Relaxed point defects in HfGeTe4 (Cmc21)

Each is one defect in a periodic cell, named by the atoms that it adds and removes. Nearby atoms may have rearranged, and its site needn't be the most stable one. Unless it was free, the lattice is the bulk crystal's, which may come from another functional.

One interstitial Te atom (Ge8Hf8Te33, charge -4), loosely relaxed in r2SCAN+rVV10:
49
Lattice="5.9941 8.0771 0 3.996 0 11.0281 9.9901 -8.0771 0" pbc="T T T"
Hf 12.047 2.347 0.032
Hf 4.17 2.364 0.02
Hf 7.953 2.309 0.093
Te 2.083 1.596 1.936
Ge 9.994 -3.722 1.968
Te 14.065 1.555 2.047
Ge 6.005 -3.814 2.059
Ge 4.068 4.34 2.065
Ge 8.009 4.353 2.103
Te 10.039 1.634 2.17
Te 6.067 1.944 2.265
Te 7.98 -2.011 2.429
Te 4.139 -1.99 2.502
Te 11.969 -1.988 2.477
Te 6.018 6.109 2.496
Te 9.979 -4.451 4.576
Te 14.024 -4.331 4.696
Te 12.012 3.558 4.698
Te 8.045 3.777 4.736
Te 3.382 0.259 4.968
Te 16.658 0.297 5.041
Te 6.379 -0.293 5.137
Te 9.988 -0.336 5.191
Te 13.639 -0.293 5.16
Hf 8.059 -2.556 5.486
Hf 11.899 -2.54 5.49
Hf 15.958 -2.344 5.548
Hf 10.12 5.694 5.529
Te 9.976 -1.802 7.541
Ge 12.019 -4.506 7.565
Te 6.069 -1.64 7.588
Te 13.946 -1.636 7.603
Ge 13.981 3.59 7.593
Ge 6.09 3.77 7.596
Ge 10.006 3.759 7.618
Te 8.038 6.155 7.608
Te 8.057 1.989 8.025
Te 14.042 -6.17 8.059
Te 12 1.877 8.11
Te 15.977 1.867 8.119
Te 12.034 -3.701 10.162
Te 16.054 -3.7 10.212
Te 14.051 4.338 10.228
Te 10.138 4.437 10.239
Te 10.031 0.269 10.409
Te 6.084 0.248 10.576
Te 18.066 0.202 10.609
Te 14.042 0.217 10.803
Hf 14.036 -5.689 10.977

One interstitial Te atom (Ge8Hf8Te33, charge +3, atomic moments summing to 0.7 μB), loosely relaxed in r2SCAN+rVV10:
49
Lattice="5.9941 8.0771 0 3.996 0 11.0281 9.9901 -8.0771 0" pbc="T T T"
Hf 7.954 2.536 0.019
Hf 11.952 2.532 0.044
Hf 9.92 -5.794 0.073
Hf 4.066 2.257 0.191
Te 11.878 -2.168 1.571
Ge 9.81 -3.883 2.112
Te 13.863 1.541 2.119
Te 9.91 1.952 2.088
Ge 4.042 4.296 2.111
Ge 7.889 4.457 2.072
Ge 5.921 -3.631 2.172
Te 1.965 1.551 2.173
Te 6.096 1.57 2.159
Te 3.912 -1.92 2.562
Te 8.03 -1.904 2.582
Te 5.87 6.164 2.572
Te 10.843 -0.76 3.908
Te 13.869 -4.495 4.71
Te 9.966 -4.43 4.748
Te 7.923 3.608 4.7
Te 11.989 3.694 4.779
Te 5.759 -0.299 5.186
Te 7.857 7.77 5.239
Te 13.938 -0.307 5.382
Hf 15.923 -2.461 5.52
Hf 9.896 5.623 5.541
Hf 7.995 -2.318 5.56
Hf 12.052 -2.555 5.724
Te 9.224 0.51 6.031
Ge 5.746 3.597 7.377
Te 5.968 -1.567 7.636
Te 10.05 -1.608 7.646
Te 7.895 6.351 7.62
Ge 11.898 -4.483 7.729
Ge 10.017 3.802 7.69
Ge 13.956 3.811 7.655
Te 14.018 -1.738 7.755
Te 13.878 -6.232 8.078
Te 11.998 2.042 8.104
Te 15.867 1.952 8.1
Te 7.882 2.067 8.184
Te 16.102 -3.958 10.182
Te 12.103 -3.646 10.278
Te 9.933 4.46 10.31
Te 13.993 4.554 10.251
Te 17.919 0.275 10.673
Te 6.005 0.163 10.816
Te 10.083 0.226 10.773
Te 13.974 0.414 10.804

One interstitial Te atom (Ge8Hf8Te33, charge -1, atomic moments summing to 0.7 μB), relaxed in r2SCAN+rVV10:
49
Lattice="5.9941 8.0771 0 3.996 0 11.0281 9.9901 -8.0771 0" pbc="T T T"
Hf 10.04 -5.668 0.045
Hf 8.03 2.428 0.103
Hf 11.957 2.394 0.095
Hf 4.073 2.53 0.076
Te 7.989 -0.398 0.411
Ge 10.048 -3.746 2.105
Ge 13.993 -3.614 2.102
Te 14.035 1.634 2.139
Ge 5.807 -3.8 2.181
Te 2.105 1.687 2.154
Te 5.997 1.947 2.195
Te 10.03 1.894 2.249
Ge 7.95 4.382 2.158
Te 3.995 -1.901 2.543
Te 11.909 -1.894 2.487
Te 5.974 6.195 2.536
Te 8.007 -2.15 2.799
Te 9.949 -4.523 4.724
Te 13.97 -4.466 4.659
Te 8.002 3.703 4.758
Te 11.958 3.658 4.81
Te 5.997 -0.292 5.209
Te 9.95 -0.34 5.211
Te 13.913 -0.279 5.183
Te 7.947 7.827 5.21
Hf 11.958 -2.503 5.442
Hf 15.937 -2.429 5.496
Hf 9.969 5.699 5.574
Hf 8.009 -2.463 5.689
Te 13.927 -1.847 7.485
Ge 12.068 -4.433 7.555
Te 10.119 -1.825 7.583
Ge 5.951 3.728 7.623
Ge 10.011 3.775 7.643
Te 7.925 6.477 7.624
Te 5.982 -1.579 7.679
Ge 13.993 3.703 7.681
Te 15.989 1.942 7.992
Te 8.001 2.007 7.993
Te 14.031 -6.167 8.059
Te 11.975 2.012 8.079
Te 14.278 0.406 9.999
Te 9.656 0.446 10.06
Te 12.021 -3.784 10.208
Te 16.01 -3.613 10.224
Te 10.075 4.51 10.249
Te 14.051 4.465 10.258
Te 6.044 0.307 10.8
Te 18.018 0.256 10.782

Hf in place of one Ge atom (Ge7Hf9Te32, charge +2), loosely relaxed in r2SCAN+rVV10:
48
Lattice="5.9941 8.0771 0 3.996 0 11.0281 9.9901 -8.0771 0" pbc="T T T"
Hf 4.074 2.45 0.017
Hf 8.017 2.481 0.04
Hf 11.977 2.494 0.023
Te 11.926 -6.303 2.015
Hf 9.97 -3.706 2.02
Te 14.129 1.83 2.045
Ge 5.904 -3.663 2.106
Te 6.027 1.643 2.112
Te 10.061 1.661 2.116
Ge 4.063 4.372 2.075
Ge 7.973 4.406 2.126
Te 3.941 -1.893 2.534
Te 7.938 -1.887 2.501
Te 12.033 -1.925 2.487
Te 5.986 6.166 2.519
Te 9.964 -4.543 4.71
Te 13.959 -4.456 4.659
Te 7.964 3.625 4.738
Te 11.958 3.645 4.7
Te 6 -0.347 5.193
Te 9.983 -0.325 5.178
Te 13.925 -0.307 5.19
Te 7.922 7.754 5.188
Hf 7.984 -2.458 5.513
Hf 11.962 -2.459 5.503
Hf 15.922 -2.436 5.533
Hf 9.941 5.642 5.557
Ge 11.997 -4.465 7.556
Te 9.967 -1.669 7.592
Te 13.919 -1.657 7.602
Te 5.987 -1.638 7.639
Ge 5.98 3.629 7.568
Ge 9.997 3.721 7.62
Ge 13.979 3.707 7.598
Te 7.924 6.439 7.632
Te 13.981 -6.28 7.772
Te 8.003 1.96 8.068
Te 11.983 1.972 8.06
Te 15.971 1.96 8.077
Te 10.018 4.48 10.226
Te 14.046 4.499 10.2
Te 12.131 -3.654 10.266
Te 15.961 -3.657 10.271
Hf 14.05 -5.827 10.586
Te 6.094 0.243 10.671
Te 10.054 0.307 10.725
Te 14.005 0.341 10.718
Te 17.96 0.289 10.74

Hf in place of one Ge atom (Ge7Hf9Te32, charge -2, atomic moments summing to 1.3 μB), loosely relaxed in r2SCAN+rVV10:
48
Lattice="5.9941 8.0771 0 3.996 0 11.0281 9.9901 -8.0771 0" pbc="T T T"
Hf 8.005 2.489 0.033
Hf 3.942 2.377 0.073
Hf 12.08 2.387 0.061
Hf 10.03 -3.845 1.848
Ge 5.979 -3.652 2.062
Ge 13.968 -3.613 2.052
Te 6.006 1.668 2.116
Te 10.051 1.659 2.117
Ge 7.951 4.454 2.077
Te 11.914 -6.066 2.203
Te 14.132 1.904 2.163
Te 3.954 -1.891 2.484
Te 7.982 -1.944 2.518
Te 11.987 -1.891 2.536
Te 5.993 6.222 2.502
Te 13.957 -4.361 4.679
Te 7.948 3.635 4.681
Te 11.957 3.633 4.663
Te 9.987 -4.352 4.762
Te 5.958 -0.287 5.149
Te 7.957 7.771 5.115
Te 9.94 -0.254 5.232
Te 13.97 -0.216 5.228
Hf 7.951 -2.442 5.517
Hf 11.956 -2.388 5.546
Hf 15.953 -2.398 5.519
Hf 9.961 5.623 5.478
Te 5.936 -1.723 7.521
Ge 12.043 -4.41 7.555
Te 9.938 -1.62 7.643
Te 13.955 -1.634 7.628
Ge 5.946 3.688 7.57
Ge 9.955 3.7 7.566
Ge 14.003 3.708 7.601
Te 7.97 6.423 7.565
Te 13.994 -6.217 7.877
Te 7.952 1.972 8.081
Te 11.983 1.989 8.062
Te 16.016 1.989 8.071
Te 9.976 4.42 10.204
Te 14.093 4.424 10.229
Te 12.189 -3.796 10.327
Te 15.926 -3.741 10.284
Te 6.191 0.115 10.459
Te 17.877 0.097 10.593
Te 10.048 0.308 10.74
Te 13.978 0.324 10.721
Hf 14.064 -6.15 10.875

Hf in place of one Ge atom (Ge7Hf9Te32, charge -4, atomic moments summing to 1.3 μB), loosely relaxed in r2SCAN+rVV10:
48
Lattice="5.9941 8.0771 0 3.996 0 11.0281 9.9901 -8.0771 0" pbc="T T T"
Hf 8.076 2.436 0.049
Hf 12.059 2.305 0.136
Hf 3.934 2.368 0.068
Hf 9.992 -3.83 1.914
Ge 13.96 -3.625 2.042
Ge 5.971 -3.674 2.092
Te 6.005 1.669 2.117
Ge 7.966 4.434 2.063
Te 11.875 -6.083 2.218
Te 10.044 1.817 2.22
Te 14.128 2.011 2.26
Te 3.942 -1.889 2.488
Te 7.979 -1.897 2.529
Te 11.985 -1.878 2.514
Te 5.974 6.217 2.472
Te 13.951 -4.383 4.665
Te 7.935 3.636 4.658
Te 11.992 3.674 4.691
Te 9.996 -4.321 4.813
Te 7.942 7.793 5.142
Te 5.937 -0.257 5.176
Te 9.954 -0.228 5.229
Te 13.981 -0.19 5.195
Hf 7.959 -2.402 5.538
Hf 11.983 -2.376 5.537
Hf 15.955 -2.416 5.485
Hf 9.951 5.617 5.461
Te 5.917 -1.772 7.511
Ge 5.931 3.658 7.549
Ge 9.962 3.677 7.533
Te 7.975 6.305 7.517
Ge 12.043 -4.392 7.578
Te 13.993 -1.671 7.573
Ge 14.029 3.712 7.612
Te 9.973 -1.604 7.666
Te 13.973 -6.227 7.927
Te 7.952 1.961 8.076
Te 12.011 1.985 8.059
Te 16.031 1.986 8.124
Te 9.993 4.372 10.193
Te 14.123 4.416 10.242
Te 15.916 -3.758 10.269
Te 12.167 -3.819 10.359
Te 17.863 0.112 10.446
Te 6.197 0.16 10.38
Te 13.977 0.329 10.522
Te 10.051 0.298 10.737
Hf 13.997 -6.169 10.943

Hf in place of one Ge atom (Ge7Hf9Te32, charge +1, atomic moments summing to 0.7 μB), loosely relaxed in r2SCAN+rVV10:
48
Lattice="5.9941 8.0771 0 3.996 0 11.0281 9.9901 -8.0771 0" pbc="T T T"
Hf 4.054 2.469 0.03
Hf 8.012 2.492 0.043
Hf 11.978 2.475 0.021
Hf 9.989 -3.739 1.796
Te 11.935 -6.312 2.067
Ge 14.021 -3.656 2.076
Ge 5.922 -3.646 2.081
Te 6.005 1.643 2.102
Te 10.034 1.656 2.107
Te 14.074 1.779 2.08
Ge 7.963 4.417 2.124
Te 3.94 -1.898 2.527
Te 7.937 -1.921 2.484
Te 12.019 -1.923 2.505
Te 5.993 6.18 2.535
Te 9.975 -4.49 4.621
Te 13.972 -4.434 4.668
Te 7.973 3.632 4.732
Te 11.957 3.652 4.688
Te 6.003 -0.339 5.186
Te 9.978 -0.307 5.166
Te 13.944 -0.293 5.215
Te 7.941 7.76 5.211
Hf 7.999 -2.456 5.486
Hf 11.962 -2.447 5.501
Hf 15.938 -2.43 5.548
Hf 9.952 5.642 5.554
Ge 12.016 -4.446 7.531
Te 9.967 -1.663 7.579
Te 13.925 -1.664 7.617
Te 5.996 -1.639 7.625
Ge 5.965 3.662 7.581
Ge 9.996 3.724 7.621
Ge 13.995 3.707 7.577
Te 7.941 6.434 7.645
Te 13.99 -6.232 7.845
Te 7.99 1.978 8.079
Te 11.987 1.98 8.058
Te 15.989 1.967 8.059
Te 10.026 4.486 10.224
Te 14.051 4.486 10.189
Te 12.117 -3.701 10.26
Te 15.956 -3.68 10.275
Te 6.135 0.226 10.725
Te 10.061 0.327 10.708
Te 13.992 0.334 10.714
Hf 14.012 -5.927 10.753
Te 17.924 0.219 10.766

Hf in place of one Ge atom (Ge7Hf9Te32, charge -1, atomic moments summing to 0.7 μB), relaxed in r2SCAN+rVV10:
48
Lattice="5.9941 8.0771 0 3.996 0 11.0281 9.9901 -8.0771 0" pbc="T T T"
Hf 8.009 2.499 0.049
Hf 3.994 2.405 0.062
Hf 12.024 2.459 0.058
Hf 10.005 -3.927 1.781
Te 11.921 -6.178 2.13
Ge 5.948 -3.605 2.062
Ge 13.966 -3.627 2.063
Te 6.015 1.645 2.114
Te 10.038 1.669 2.119
Ge 7.942 4.45 2.105
Te 14.066 1.913 2.154
Te 8.006 -1.983 2.499
Te 11.947 -1.957 2.527
Te 3.921 -1.875 2.503
Te 5.98 6.206 2.531
Te 9.975 -4.414 4.729
Te 13.97 -4.386 4.671
Te 7.953 3.65 4.718
Te 11.941 3.653 4.669
Te 5.983 -0.316 5.129
Te 9.956 -0.274 5.212
Te 13.946 -0.242 5.216
Te 7.943 7.776 5.156
Hf 7.982 -2.457 5.501
Hf 11.946 -2.421 5.523
Hf 15.934 -2.397 5.541
Hf 9.946 5.646 5.509
Ge 12.02 -4.422 7.528
Te 5.962 -1.667 7.545
Te 9.949 -1.643 7.625
Te 13.923 -1.641 7.621
Ge 5.948 3.691 7.577
Ge 9.971 3.732 7.597
Ge 14.001 3.705 7.596
Te 7.95 6.462 7.616
Te 13.994 -6.219 7.793
Te 7.969 1.988 8.079
Te 11.978 1.995 8.067
Te 16.003 1.979 8.085
Te 9.995 4.454 10.224
Te 14.073 4.461 10.212
Te 12.181 -3.793 10.281
Te 15.935 -3.721 10.294
Te 6.218 0.111 10.521
Hf 14.108 -6.12 10.735
Te 10.076 0.313 10.73
Te 14.004 0.341 10.727
Te 17.985 0.166 10.803

Hf in place of one Ge atom (Ge7Hf9Te32, charge -3, atomic moments summing to 0.7 μB), relaxed in r2SCAN+rVV10:
48
Lattice="5.9941 8.0771 0 3.996 0 11.0281 9.9901 -8.0771 0" pbc="T T T"
Hf 8.008 2.49 0.014
Hf 3.931 2.363 0.073
Hf 12.132 2.362 0.09
Hf 10.019 -3.834 1.904
Ge 5.991 -3.642 2.056
Ge 13.961 -3.631 2.062
Te 6.014 1.678 2.11
Te 10.062 1.668 2.126
Ge 7.948 4.465 2.051
Te 11.888 -6.093 2.225
Te 14.136 2.023 2.244
Te 3.941 -1.875 2.467
Te 7.978 -1.914 2.522
Te 11.999 -1.882 2.55
Te 5.975 6.226 2.48
Te 7.932 3.624 4.647
Te 11.957 3.644 4.648
Te 13.959 -4.37 4.697
Te 10.001 -4.321 4.805
Te 7.959 7.789 5.131
Te 5.94 -0.267 5.161
Te 9.941 -0.248 5.248
Te 13.987 -0.198 5.226
Hf 9.952 5.615 5.443
Hf 7.938 -2.43 5.52
Hf 15.969 -2.406 5.508
Hf 11.976 -2.377 5.567
Te 5.913 -1.778 7.495
Ge 9.941 3.68 7.524
Te 7.983 6.323 7.519
Ge 12.054 -4.405 7.582
Te 13.983 -1.625 7.63
Ge 5.929 3.667 7.572
Ge 14.016 3.7 7.593
Te 9.939 -1.618 7.661
Te 13.981 -6.237 7.936
Te 11.991 1.987 8.045
Te 7.943 1.957 8.08
Te 16.03 1.989 8.093
Te 9.969 4.401 10.181
Te 14.112 4.403 10.228
Te 12.199 -3.784 10.341
Te 15.926 -3.75 10.294
Te 17.855 0.114 10.445
Te 6.199 0.151 10.378
Te 10.05 0.306 10.728
Te 13.987 0.327 10.738
Hf 14.005 -6.181 10.948

Hf in place of one Ge atom (Ge7Hf9Te32, charge -5, atomic moments summing to 0.7 μB), loosely relaxed in r2SCAN+rVV10:
48
Lattice="5.9941 8.0771 0 3.996 0 11.0281 9.9901 -8.0771 0" pbc="T T T"
Hf 3.937 2.37 0.063
Hf 8.125 2.393 0.076
Hf 12.01 2.259 0.163
Hf 9.978 -3.816 1.909
Ge 13.967 -3.618 2.024
Ge 5.95 -3.696 2.115
Te 6 1.665 2.122
Ge 7.981 4.418 2.073
Te 11.856 -6.077 2.207
Te 10.047 1.916 2.297
Te 14.124 2.005 2.268
Te 3.946 -1.894 2.501
Te 11.983 -1.876 2.499
Te 5.97 6.221 2.469
Te 7.99 -1.883 2.551
Te 13.95 -4.386 4.639
Te 7.936 3.649 4.668
Te 12.007 3.697 4.718
Te 9.996 -4.307 4.818
Te 5.943 -0.243 5.189
Te 9.949 -0.23 5.211
Te 13.983 -0.162 5.195
Te 7.924 7.811 5.151
Hf 11.998 -2.365 5.519
Hf 15.949 -2.42 5.467
Hf 9.945 5.634 5.475
Hf 7.968 -2.386 5.558
Te 5.912 -1.789 7.522
Te 14.004 -1.739 7.526
Ge 5.934 3.646 7.533
Ge 9.975 3.681 7.536
Te 7.969 6.28 7.515
Ge 12.02 -4.386 7.562
Ge 14.031 3.717 7.628
Te 10.007 -1.602 7.683
Te 13.961 -6.218 7.917
Te 7.965 1.963 8.072
Te 12.019 1.984 8.079
Te 16.017 1.974 8.146
Te 10.015 4.346 10.206
Te 15.904 -3.767 10.26
Te 13.975 0.344 10.342
Te 14.123 4.416 10.255
Te 12.143 -3.849 10.374
Te 17.861 0.111 10.44
Te 6.204 0.169 10.363
Te 10.059 0.291 10.742
Hf 13.992 -6.168 10.94

Hf in place of one Te atom (Ge8Hf9Te31, charge +2), loosely relaxed in r2SCAN+rVV10:
48
Lattice="5.9941 8.0771 0 3.996 0 11.0281 9.9901 -8.0771 0" pbc="T T T"
Hf 9.99 -5.667 0.017
Hf 8.069 2.386 0.039
Hf 12.01 2.35 0.012
Hf 3.977 2.409 0.052
Ge 5.962 -3.718 1.998
Te 6.01 1.511 2.022
Ge 9.96 -3.744 2.068
Ge 13.953 -3.738 2.132
Te 10.035 1.49 2.104
Te 1.997 1.609 2.134
Te 14.02 1.598 2.105
Ge 8.028 4.305 2.073
Te 3.978 -1.993 2.529
Te 7.976 -1.983 2.497
Te 11.94 -1.972 2.509
Te 6.01 6.038 2.572
Te 14.072 -4.625 4.684
Te 9.974 -4.519 4.676
Te 11.93 3.473 4.658
Te 7.974 3.558 4.709
Te 6.029 -0.322 5.111
Te 13.944 -0.36 5.156
Te 7.977 7.72 5.201
Hf 7.866 -2.56 5.405
Hf 12.116 -2.63 5.4
Hf 10.004 5.655 5.524
Hf 15.935 -2.487 5.566
Hf 9.939 2.016 6.137
Te 9.989 -0.836 6.158
Te 6.038 -1.731 7.547
Ge 8.174 -4.369 7.584
Ge 11.928 -4.438 7.596
Te 13.872 -1.697 7.583
Ge 5.881 3.675 7.629
Te 7.938 6.375 7.628
Ge 10.038 3.96 7.829
Te 13.93 -6.165 8.039
Te 16.004 1.847 8.029
Te 12.125 2.006 8.042
Te 7.793 1.835 8.064
Te 12.006 -3.674 10.197
Te 16.021 -3.652 10.214
Te 14.046 4.4 10.208
Te 10.036 4.454 10.351
Te 10.017 0.317 10.569
Te 14.011 0.23 10.655
Te 18.022 0.224 10.748
Te 6.019 0.272 10.755

Hf in place of one Te atom (Ge8Hf9Te31, charge +4), loosely relaxed in r2SCAN+rVV10:
48
Lattice="5.9941 8.0771 0 3.996 0 11.0281 9.9901 -8.0771 0" pbc="T T T"
Hf 9.982 -5.683 0.025
Hf 8.043 2.376 0.044
Hf 4.003 2.399 0.081
Ge 5.957 -3.685 1.936
Ge 8.015 4.331 2.029
Ge 9.968 -3.746 2.073
Ge 13.947 -3.738 2.149
Te 6.017 1.544 2.074
Te 10.034 1.541 2.075
Te 2.003 1.577 2.115
Te 14.004 1.595 2.098
Te 3.964 -1.977 2.484
Te 7.974 -1.986 2.5
Te 11.944 -1.963 2.507
Te 6.007 6.044 2.566
Te 11.939 3.473 4.646
Te 14.072 -4.634 4.699
Te 9.974 -4.495 4.693
Te 7.986 3.542 4.706
Te 13.953 -0.359 5.147
Te 5.992 -0.346 5.103
Te 7.981 7.7 5.191
Hf 7.874 -2.555 5.396
Hf 12.151 -2.634 5.373
Hf 9.973 5.636 5.466
Hf 15.938 -2.488 5.561
Hf 9.972 1.943 6.043
Te 9.993 -0.886 6.258
Ge 11.952 -4.437 7.608
Te 6.042 -1.676 7.556
Te 13.891 -1.709 7.578
Ge 5.872 3.69 7.643
Ge 14.12 3.685 7.598
Te 7.931 6.362 7.633
Ge 9.987 4.045 7.812
Te 15.987 1.852 8.032
Te 12.04 1.999 8.04
Te 13.938 -6.188 8.051
Te 7.979 1.963 8.084
Te 12.014 -3.678 10.21
Te 16.043 -3.681 10.223
Te 14.007 4.392 10.206
Te 10.037 4.477 10.363
Te 14.002 0.202 10.697
Te 18.01 0.211 10.748
Te 6.019 0.252 10.737
Te 10.015 0.264 10.672
Hf 16.01 2.357 11.018

Hf in place of one Te atom (Ge8Hf9Te31, charge -2), loosely relaxed in r2SCAN+rVV10:
48
Lattice="5.9941 8.0771 0 3.996 0 11.0281 9.9901 -8.0771 0" pbc="T T T"
Hf 4.159 2.252 0.01
Hf 8.012 2.268 0.079
Te 14.024 1.683 1.996
Ge 9.906 -3.681 2.09
Te 2.02 1.641 2.105
Ge 5.82 -3.743 2.24
Te 6.046 1.816 2.22
Ge 4.304 4.07 2.18
Ge 7.966 4.353 2.228
Te 10.052 1.887 2.273
Te 11.855 -1.959 2.464
Te 3.976 -1.885 2.619
Te 5.919 6.119 2.647
Te 8.167 -1.683 2.691
Hf 10.472 -0.185 4.156
Te 9.912 -4.505 4.7
Te 14.004 -4.606 4.753
Te 8.06 3.615 4.832
Te 13.056 0.162 4.877
Te 11.911 3.708 4.872
Te 7.795 7.821 5.248
Te 5.984 -0.209 5.294
Hf 12.118 -2.592 5.432
Hf 7.906 -2.449 5.535
Hf 16.017 -2.554 5.576
Hf 9.934 5.724 5.627
Te 9.994 -1.091 6.82
Te 14.036 -1.815 7.427
Ge 11.963 -4.311 7.621
Te 5.997 -1.593 7.7
Ge 5.986 3.699 7.676
Ge 10.003 3.719 7.675
Ge 14.018 3.76 7.689
Te 7.963 6.43 7.663
Te 13.945 -6.077 8.066
Te 8.017 1.934 8.059
Te 12.03 1.983 8.122
Te 15.966 1.974 8.053
Te 11.975 -3.621 10.228
Te 16.123 -3.732 10.293
Te 10.083 0.207 10.281
Te 14.037 0.324 10.348
Te 10.081 4.404 10.301
Te 13.997 4.43 10.337
Te 18.015 0.253 10.68
Te 6.008 0.256 10.751
Hf 13.971 -5.599 11.018
Hf 15.957 2.384 11.02

Hf in place of one Te atom (Ge8Hf9Te31, charge -4), relaxed in r2SCAN+rVV10:
48
Lattice="5.9941 8.0771 0 3.996 0 11.0281 9.9901 -8.0771 0" pbc="T T T"
Hf 12.028 2.383 0.254
Te 2.06 1.662 1.99
Ge 9.88 -3.756 2.069
Ge 13.966 -3.617 2.053
Te 6.012 1.718 2.071
Ge 8.022 4.401 2.076
Ge 5.911 -3.705 2.228
Te 9.923 1.779 2.151
Te 14.057 1.821 2.262
Te 11.959 -1.912 2.545
Te 7.977 -1.963 2.572
Te 3.932 -1.855 2.56
Te 5.936 6.193 2.552
Te 9.95 -4.492 4.744
Te 13.995 -4.421 4.656
Te 7.964 3.761 4.704
Te 11.859 3.763 4.817
Te 11.809 -8.015 5.154
Te 5.961 -0.262 5.236
Te 10.016 -0.345 5.237
Hf 11.913 -2.551 5.546
Hf 7.964 -2.494 5.611
Hf 15.959 -2.349 5.602
Te 14.098 -0.1 5.571
Hf 9.764 5.862 5.616
Ge 14.329 3.309 7.442
Ge 11.736 -4.695 7.484
Te 13.695 -2.033 7.618
Te 5.957 -1.64 7.637
Hf 16.31 1 7.569
Ge 5.978 3.706 7.582
Ge 9.974 3.814 7.593
Te 9.889 -1.73 7.657
Te 7.811 6.125 7.786
Te 13.992 -6.14 8.024
Te 8.025 2.01 8.041
Te 11.949 2.036 7.99
Te 14.385 0.507 9.884
Te 14.198 4.361 10.099
Te 11.97 -3.736 10.165
Te 15.923 -3.698 10.231
Te 17.814 0.489 10.169
Te 10.126 4.449 10.253
Te 6.059 0.28 10.645
Te 10.173 0.294 10.744
Hf 13.918 -5.719 11.019
Hf 12.161 2.437 10.961
Hf 8.031 2.498 11.011

Hf in place of one Te atom (Ge8Hf9Te31, charge +3, atomic moments summing to 0.6 μB), loosely relaxed in r2SCAN+rVV10:
48
Lattice="5.9941 8.0771 0 3.996 0 11.0281 9.9901 -8.0771 0" pbc="T T T"
Hf 9.983 -5.68 0.013
Hf 8.052 2.388 0.037
Hf 4.001 2.407 0.072
Ge 5.964 -3.703 1.967
Ge 9.968 -3.756 2.066
Te 6.017 1.533 2.064
Te 10.036 1.532 2.077
Te 1.998 1.58 2.11
Te 14.008 1.596 2.094
Ge 8.023 4.311 2.061
Ge 13.946 -3.741 2.152
Te 3.971 -1.985 2.488
Te 7.981 -1.99 2.498
Te 11.941 -1.97 2.51
Te 6.007 6.036 2.58
Te 14.059 -4.628 4.703
Te 9.989 -4.512 4.675
Te 7.967 3.542 4.719
Te 11.948 3.472 4.651
Te 5.992 -0.358 5.116
Te 13.942 -0.351 5.136
Te 7.978 7.691 5.201
Hf 7.879 -2.575 5.401
Hf 12.13 -2.628 5.39
Hf 9.975 5.617 5.47
Hf 15.924 -2.496 5.57
Hf 9.981 1.96 6.076
Te 9.985 -0.887 6.235
Ge 8.169 -4.375 7.583
Ge 11.938 -4.433 7.604
Te 6.05 -1.695 7.559
Te 13.876 -1.672 7.571
Ge 5.862 3.677 7.632
Te 7.925 6.357 7.638
Ge 9.989 4.033 7.828
Te 13.927 -6.183 8.038
Te 16 1.85 8.027
Te 12.049 2.028 8.035
Te 7.945 1.983 8.077
Te 12.012 -3.673 10.204
Te 16.037 -3.674 10.215
Te 14.022 4.396 10.194
Te 10.039 4.482 10.373
Te 10.021 0.282 10.647
Te 14.006 0.212 10.687
Te 18.016 0.216 10.744
Te 6.023 0.256 10.735
Hf 16.01 2.361 11.018

Hf in place of one Te atom (Ge8Hf9Te31, charge +1, atomic moments summing to 1.8 μB), loosely relaxed in r2SCAN+rVV10:
48
Lattice="5.9941 8.0771 0 3.996 0 11.0281 9.9901 -8.0771 0" pbc="T T T"
Hf 9.983 -5.698 0.017
Hf 3.987 2.382 0.027
Hf 11.98 2.341 0.055
Hf 8.071 2.381 0.056
Ge 5.95 -3.72 2.032
Te 6.005 1.543 1.997
Ge 9.957 -3.763 2.073
Ge 13.952 -3.754 2.117
Te 1.997 1.581 2.101
Te 14.02 1.58 2.121
Ge 8.033 4.305 2.068
Te 10.016 1.53 2.174
Te 3.976 -1.981 2.506
Te 7.989 -1.986 2.514
Te 11.938 -1.985 2.502
Te 5.998 6.03 2.563
Te 14.05 -4.631 4.68
Te 9.96 -4.485 4.696
Te 11.977 3.513 4.675
Te 7.998 3.606 4.714
Te 6.017 -0.314 4.948
Te 13.939 -0.349 5.14
Te 7.958 7.739 5.221
Hf 12.121 -2.631 5.39
Hf 7.839 -2.489 5.45
Hf 10.03 5.708 5.506
Hf 15.933 -2.509 5.551
Hf 9.974 2.011 6.047
Te 10.002 -0.865 6.253
Te 13.901 -1.708 7.548
Ge 11.936 -4.432 7.622
Ge 8.145 -4.328 7.623
Te 5.998 -1.835 7.648
Ge 5.9 3.634 7.603
Te 7.936 6.351 7.62
Ge 10.127 4.042 7.804
Te 13.925 -6.192 8.03
Te 7.917 1.9 8.034
Te 12.083 2.016 8.037
Te 15.987 1.868 8.072
Te 12.004 -3.692 10.227
Te 16.014 -3.695 10.189
Te 14.031 4.408 10.242
Te 9.995 4.427 10.352
Te 10.027 0.282 10.585
Te 13.987 0.258 10.607
Te 6.006 0.228 10.72
Te 17.994 0.21 10.757
